Relaxed point defects in Ga4In2O9 (C2/m)

Each is one defect in a periodic cell, named by the atoms that it adds and removes. Nearby atoms may have rearranged, and its site needn't be the most stable one. Unless it was free, the lattice is the bulk crystal's, which may come from another functional.

One O vacancy (Ga32In16O71), relaxed in r2SCAN:
119
Lattice="1.3113 -9.5134 -5.7938 0 19.0268 0 15.3552 -19.0268 -11.5699" pbc="T T T"
Ga 15.284 -25.315 -16.161
Ga 15.278 -22.267 -16.165
Ga 15.186 -19.027 -16.166
Ga 15.278 -15.787 -16.165
Ga 15.284 -12.739 -16.161
Ga 15.158 -9.513 -16.18
O 16.302 -23.79 -15.873
O 16.099 -20.623 -15.892
O 16.099 -17.431 -15.892
O 16.302 -14.264 -15.873
O 16.11 -11.089 -15.91
O 16.11 -7.938 -15.91
O 13.824 -19.027 -14.917
O 13.818 -9.513 -14.912
O 13.969 -22.296 -14.822
O 13.969 -15.757 -14.822
O 13.966 -12.779 -14.827
O 13.966 -6.248 -14.827
In 13.841 -20.636 -13.388
In 13.841 -17.418 -13.388
Ga 13.798 -14.273 -13.368
In 13.809 -11.132 -13.379
In 13.809 -7.895 -13.379
Ga 13.798 -4.754 -13.368
O 13.395 -19.027 -12.133
O 13.477 -15.741 -12.139
O 13.46 -12.812 -12.138
O 13.416 -9.513 -12.121
O 13.46 -6.215 -12.138
O 13.477 -3.286 -12.139
O 10.892 -17.561 -11.006
O 10.936 -14.261 -11.019
O 10.884 -10.975 -11.008
O 10.884 -8.051 -11.008
O 10.936 -4.766 -11.019
O 10.892 -1.466 -11.006
Ga 7.502 -14.262 -10.403
Ga 7.587 -11.038 -10.386
Ga 7.587 -7.989 -10.386
Ga 7.502 -4.765 -10.403
Ga 7.631 -1.531 -10.382
Ga 7.631 1.531 -10.382
O 8.439 -15.848 -10.13
O 8.428 -12.674 -10.127
O 8.609 -9.513 -10.087
O 8.428 -6.352 -10.127
O 8.439 -3.178 -10.13
O 8.636 0 -10.084
In 10.555 -15.882 -9.758
In 10.545 -12.649 -9.751
Ga 10.558 -9.513 -9.771
In 10.545 -6.378 -9.751
In 10.555 -3.145 -9.758
Ga 10.572 0 -9.77
O 6.148 -14.271 -9.142
O 6.148 -4.755 -9.142
O 6.271 -1.464 -9.089
O 6.271 1.464 -9.089
O 6.277 -11.001 -9.04
O 6.277 -8.026 -9.04
O 10.399 -11 -8.318
O 10.399 -8.027 -8.318
O 10.392 -1.493 -8.316
O 10.392 1.493 -8.316
O 10.527 -4.758 -8.226
O 10.527 4.758 -8.226
Ga 6.103 -9.513 -7.591
In 6.129 -6.373 -7.604
In 6.11 -3.129 -7.633
Ga 6.109 0 -7.596
In 6.11 3.129 -7.633
In 6.129 6.373 -7.604
O 8.052 -9.513 -7.272
O 8.051 0 -7.291
O 8.241 -6.349 -7.234
O 8.228 -3.163 -7.248
O 8.228 3.163 -7.248
O 8.241 6.349 -7.234
Ga 9.084 -11.037 -6.984
Ga 9.084 -7.99 -6.984
Ga 9.162 -4.751 -6.973
Ga 9.072 -1.526 -6.984
Ga 9.072 1.526 -6.984
Ga 9.162 4.751 -6.973
Ga 2.899 -9.513 -6.71
O 5.732 -4.746 -6.358
O 5.78 -1.461 -6.368
O 5.78 1.461 -6.368
O 5.732 4.746 -6.358
O 5.767 -8.053 -6.341
O 5.767 8.053 -6.341
O 3.229 -6.228 -5.236
O 3.207 -3.286 -5.222
O 3.247 0 -5.214
O 3.207 3.286 -5.222
O 3.229 6.228 -5.236
In 2.885 7.969 -4.086
In 2.885 11.058 -4.086
Ga 2.887 -4.768 -3.999
Ga 2.887 4.768 -3.999
In 2.849 -1.611 -3.942
In 2.849 1.611 -3.942
O 2.712 6.291 -2.577
O 2.712 12.736 -2.577
O 2.715 -3.281 -2.536
O 2.715 3.281 -2.536
O 2.851 9.513 -2.466
O 2.838 0 -2.36
O 0.389 4.765 -1.498
O 0.389 14.262 -1.498
O 0.598 -1.56 -1.391
O 0.598 1.56 -1.391
O 0.565 7.929 -1.445
O 0.565 11.098 -1.445
Ga 1.396 3.23 -1.208
Ga 1.42 6.294 -1.211
Ga 1.499 9.513 -1.183
Ga 1.42 12.733 -1.211
Ga 1.396 15.797 -1.208
